Relaxed structures: Im-3m Li(110) on P6222 NbGe2(10-10)

12 cells of Li(110) on 3 of NbGe2(10-10), with [1-1-2] along [1-21-3]; the film is strained by +0.9% and −2.6% in the plane and +0.0% along its normal. The learned potential PET-MAD placed the film on the substrate, for up to three pairs of terminations. DFT then relaxed up to 6 Å on each side of the interface, with the rest of the substrate held and the rest of the film rigid, and the same atoms of each slab alone.

The interface (Ge54Li60Nb27), relaxed in r2SCAN+rVV10:
141
Lattice="4.9569 6.7684 0 -9.9138 6.7684 0 0 0 38.4" pbc="T T F"
Nb -0.004 2.248 7.693
Nb -4.961 9.017 7.693
Nb -0.004 9.017 7.693
Ge -6.001 4.645 7.913
Ge -1.044 4.645 7.913
Ge -8.852 6.633 7.913
Ge -3.895 6.633 7.913
Ge 1.062 6.633 7.913
Ge -6.001 11.413 7.913
Ge -2.48 2.259 8.611
Ge -7.437 9.027 8.611
Ge -2.48 9.027 8.611
Nb -3.73 4.49 9.522
Nb 1.227 4.49 9.522
Nb -6.181 6.794 9.517
Nb -1.224 6.794 9.517
Nb 3.733 6.794 9.517
Nb -3.73 11.258 9.522
Ge 0.003 2.255 10.335
Ge -4.954 9.023 10.335
Ge 0.003 9.023 10.335
Ge -6.204 4.495 10.86
Ge -1.247 4.495 10.86
Ge -8.665 6.783 10.86
Ge -3.708 6.783 10.86
Ge 1.249 6.783 10.86
Ge -6.204 11.264 10.86
Nb -2.481 2.256 11.664
Nb -7.437 9.024 11.664
Nb -2.481 9.024 11.664
Ge -3.744 4.533 12.328
Ge 1.213 4.533 12.328
Ge -6.164 6.748 12.329
Ge -1.208 6.748 12.329
Ge 3.749 6.748 12.329
Ge -3.744 11.301 12.328
Ge 0 2.256 13.044
Ge -4.957 9.024 13.044
Ge 0 9.024 13.044
Nb -6.196 4.512 13.789
Nb -1.239 4.512 13.789
Nb -8.675 6.768 13.789
Nb -3.718 6.768 13.789
Nb 1.239 6.768 13.789
Nb -6.196 11.281 13.789
Ge -7.435 9.028 14.526
Ge -2.459 9.01 14.546
Ge -2.476 2.259 14.556
Ge 1.253 4.524 15.231
Ge -6.2 6.748 15.238
Ge -3.695 11.281 15.239
Ge -3.686 4.53 15.273
Ge -1.254 6.735 15.281
Ge 3.697 6.755 15.254
Nb -0.005 2.253 15.898
Nb -4.947 9.008 15.882
Nb 0.005 9.022 15.943
Ge -8.666 6.79 16.63
Ge -6.23 4.489 16.665
Ge -3.669 6.794 16.721
Ge 1.297 6.798 16.679
Ge -6.211 11.256 16.691
Ge -1.244 4.463 16.787
Ge -7.456 9.009 17.223
Ge -2.466 2.261 17.348
Ge -2.465 8.997 17.315
Nb 1.265 4.493 17.981
Nb -6.211 6.771 18.032
Nb -3.702 11.331 18.016
Nb -3.788 4.541 18.082
Nb 3.757 6.743 18.09
Nb -1.113 6.759 18.067
Ge -4.984 9.093 18.674
Ge -0.008 2.259 18.884
Ge -0.014 9.048 18.883
Ge 1.466 6.63 19.633
Ge -8.623 6.796 19.556
Ge -6.464 4.492 19.658
Li -7.44 9.037 19.738
Ge 3.272 4.585 19.814
Li -2.594 8.927 19.922
Li -2.41 2.413 20.043
Ge -4.467 6.644 19.972
Ge -2.265 5.411 20.131
Li 0.262 4.427 20.705
Li -4.26 11.455 20.935
Li -0.484 7.387 21.046
Li -4.33 4.098 21.051
Li 3.607 6.819 21.088
Li -5.233 8.845 21.227
Li -6.742 6.473 21.303
Li 0.851 1.516 21.641
Li -3.198 7.134 22.038
Li -1.701 10.266 22.401
Li -6.678 10.965 22.68
Li -1.888 4.83 22.908
Li 1.118 6.124 23.344
Li 1.561 9.068 23.462
Li -3.498 12.344 23.646
Li -4.998 5.838 23.654
Li 0.251 3.177 23.802
Li -7.099 8.198 23.788
Li -4.105 9.295 23.792
Li 4.077 7.264 23.861
Li -1.356 7.796 23.914
Li -1.523 2.583 26.041
Li 1.782 3.711 26.041
Li -4.001 4.275 26.041
Li -0.697 5.403 26.041
Li -6.48 5.967 26.041
Li 2.608 6.531 26.041
Li -3.175 7.095 26.041
Li -8.958 7.659 26.041
Li 0.129 8.223 26.041
Li -5.654 8.787 26.041
Li -2.349 9.915 26.041
Li -4.827 11.607 26.041
Li 0.133 3.139 28.455
Li -2.345 4.831 28.455
Li 0.96 5.959 28.455
Li -4.823 6.524 28.455
Li 4.264 7.087 28.455
Li -1.519 7.652 28.455
Li -7.302 8.216 28.455
Li 1.786 8.78 28.455
Li -3.997 9.344 28.455
Li -0.693 10.472 28.455
Li -6.476 11.036 28.455
Li -3.171 12.164 28.455
Li -1.522 2.585 30.814
Li 1.782 3.713 30.814
Li -4 4.277 30.814
Li -0.696 5.406 30.814
Li -6.479 5.97 30.814
Li 2.609 6.534 30.814
Li -3.174 7.098 30.814
Li -8.957 7.662 30.814
Li 0.13 8.226 30.814
Li -5.653 8.79 30.814
Li -2.348 9.918 30.814
Li -4.827 11.61 30.814

The strained slab of Im-3m Li(110) alone (Li60), relaxed in r2SCAN+rVV10:
60
Lattice="4.9569 6.7684 0 -9.9138 6.7684 0 0 0 23.04" pbc="T T F"
Li -1.453 2.484 6.75
Li 1.851 3.612 6.75
Li -3.932 4.176 6.75
Li -0.627 5.304 6.75
Li -6.41 5.868 6.75
Li 2.677 6.432 6.75
Li -3.106 6.996 6.75
Li -8.889 7.56 6.75
Li 0.199 8.124 6.75
Li -5.584 8.688 6.75
Li -2.28 9.816 6.75
Li -4.758 11.508 6.75
Li 0.202 3.04 9.107
Li -2.277 4.732 9.107
Li 1.028 5.86 9.107
Li -4.755 6.424 9.107
Li 4.332 6.988 9.107
Li -1.451 7.553 9.107
Li -7.234 8.117 9.107
Li 1.854 8.681 9.107
Li -3.929 9.245 9.107
Li -0.624 10.373 9.107
Li -6.407 10.937 9.107
Li -3.103 12.065 9.107
Li -1.454 2.48 11.517
Li 1.851 3.608 11.517
Li -3.932 4.172 11.517
Li -0.628 5.3 11.517
Li -6.411 5.864 11.517
Li 2.677 6.428 11.517
Li -3.106 6.992 11.517
Li -8.889 7.557 11.517
Li 0.199 8.12 11.517
Li -5.584 8.685 11.517
Li -2.28 9.813 11.517
Li -4.758 11.505 11.517
Li 0.203 3.036 13.931
Li -2.276 4.729 13.931
Li 1.029 5.857 13.931
Li -4.754 6.421 13.931
Li 4.333 6.985 13.931
Li -1.45 7.549 13.931
Li -7.233 8.113 13.931
Li 1.855 8.677 13.931
Li -3.928 9.241 13.931
Li -0.623 10.369 13.931
Li -6.407 10.933 13.931
Li -3.102 12.061 13.931
Li -1.453 2.483 16.29
Li 1.852 3.611 16.29
Li -3.931 4.175 16.29
Li -0.627 5.303 16.29
Li -6.41 5.867 16.29
Li 2.678 6.431 16.29
Li -3.105 6.995 16.29
Li -8.888 7.559 16.29
Li 0.199 8.123 16.29
Li -5.584 8.687 16.29
Li -2.279 9.815 16.29
Li -4.758 11.507 16.29

The interface (Ge54Li60Nb27), relaxed in r2SCAN+rVV10:
141
Lattice="4.9569 6.7684 0 -9.9138 6.7684 0 0 0 36" pbc="T T F"
Ge -5.978 4.42 6.554
Ge -1.022 4.42 6.554
Ge -8.887 6.869 6.556
Ge -3.93 6.869 6.556
Ge 1.027 6.869 6.556
Ge -5.978 11.189 6.554
Ge -2.47 2.259 7.196
Ge -7.427 9.027 7.196
Ge -2.47 9.027 7.196
Nb -3.672 4.504 7.963
Nb 1.284 4.504 7.963
Nb -6.237 6.778 7.964
Nb -1.28 6.778 7.964
Nb 3.677 6.778 7.964
Nb -3.672 11.272 7.963
Ge 0.004 2.255 8.439
Ge -4.953 9.024 8.439
Ge 0.004 9.024 8.439
Ge -6.177 4.491 9.337
Ge -1.22 4.491 9.337
Ge -8.691 6.786 9.336
Ge -3.734 6.786 9.336
Ge 1.223 6.786 9.336
Ge -6.177 11.259 9.337
Nb -2.48 2.256 10.121
Nb -7.437 9.025 10.121
Nb -2.48 9.025 10.121
Ge -3.748 4.513 10.753
Ge 1.209 4.512 10.753
Ge -6.161 6.767 10.755
Ge -1.204 6.767 10.755
Ge 3.753 6.767 10.755
Ge -3.748 11.281 10.753
Ge -0.001 2.255 11.427
Ge -4.957 9.024 11.427
Ge -0.001 9.024 11.427
Nb -6.196 4.512 12.213
Nb -1.239 4.512 12.213
Nb -8.675 6.768 12.213
Nb -3.718 6.768 12.213
Nb 1.239 6.768 12.213
Nb -6.196 11.281 12.213
Ge -2.478 2.256 12.958
Ge -7.435 9.024 12.958
Ge -2.478 9.024 12.958
Ge -3.689 4.53 13.665
Ge 1.265 4.528 13.657
Ge -6.219 6.758 13.653
Ge -1.264 6.756 13.653
Ge 3.694 6.755 13.662
Ge -3.695 11.295 13.669
Nb -0.003 2.252 14.34
Nb -4.956 9.028 14.346
Nb 0.001 9.028 14.332
Ge -6.22 4.494 15.077
Ge -1.264 4.5 15.08
Ge -8.658 6.769 15.117
Ge -3.699 6.776 15.096
Ge 1.27 6.795 15.091
Ge -6.215 11.278 15.089
Ge -2.487 2.272 15.688
Ge -7.445 9.034 15.675
Ge -2.457 9.019 15.674
Nb -6.222 6.778 16.445
Nb -1.226 6.772 16.437
Nb -3.717 4.505 16.502
Nb 1.234 4.515 16.452
Nb 3.718 6.808 16.499
Nb -3.681 11.251 16.591
Ge 0.012 2.319 17.387
Ge -4.963 8.945 17.355
Ge 0.008 8.988 17.461
Ge -6.445 11.338 17.942
Ge -6.203 4.592 17.989
Ge -1.444 4.606 18.076
Ge 1.517 6.634 18.074
Ge -8.405 6.673 18.082
Ge -3.365 6.699 18.064
Nb -2.457 2.229 18.399
Nb -7.426 9.018 18.382
Nb -2.517 9.113 18.369
Li -0.763 6.823 19.415
Li -5.66 7.005 19.414
Li 1.002 4.504 19.544
Li -3.963 4.744 19.542
Li 4.4 6.12 19.618
Li -5.063 10.036 19.782
Li 0.165 1.756 19.998
Li -2.719 11.649 20.042
Li -0.259 9.415 20.153
Li 2.017 7.357 20.611
Li -3.242 7.571 20.63
Li -1.655 3.892 20.653
Li -7.379 9.385 21.555
Li -8.43 6.752 22.203
Li -5.747 4.952 22.286
Li -3.526 2.892 22.431
Li 3.167 5.299 22.357
Li 0.156 6.84 22.414
Li -1.863 8.954 22.422
Li -4.165 10.567 22.422
Li -1.084 1.392 22.481
Li -5.259 7.809 22.482
Li 0.231 3.966 22.553
Li -2.667 5.753 22.584
Li 0.655 1.972 24.812
Li -1.823 3.665 24.812
Li 1.481 4.793 24.812
Li -4.302 5.357 24.812
Li -0.997 6.485 24.812
Li -6.78 7.049 24.812
Li 2.307 7.613 24.812
Li -3.476 8.177 24.812
Li -0.171 9.305 24.812
Li -5.954 9.869 24.812
Li -2.65 10.997 24.812
Li -5.128 12.689 24.812
Li -0.993 1.401 27.226
Li -3.472 3.093 27.226
Li -0.167 4.221 27.226
Li -5.95 4.785 27.226
Li 3.137 5.349 27.226
Li -2.646 5.913 27.226
Li -8.429 6.477 27.226
Li 0.659 7.041 27.226
Li -5.124 7.605 27.226
Li -1.819 8.733 27.226
Li -7.602 9.297 27.226
Li -4.298 10.425 27.226
Li 0.656 1.975 29.585
Li -1.823 3.667 29.585
Li 1.482 4.795 29.585
Li -4.301 5.359 29.585
Li -0.996 6.487 29.585
Li -6.78 7.051 29.585
Li 2.308 7.615 29.585
Li -3.475 8.179 29.585
Li -0.17 9.307 29.585
Li -5.953 9.871 29.585
Li -2.649 10.999 29.585
Li -5.127 12.692 29.585
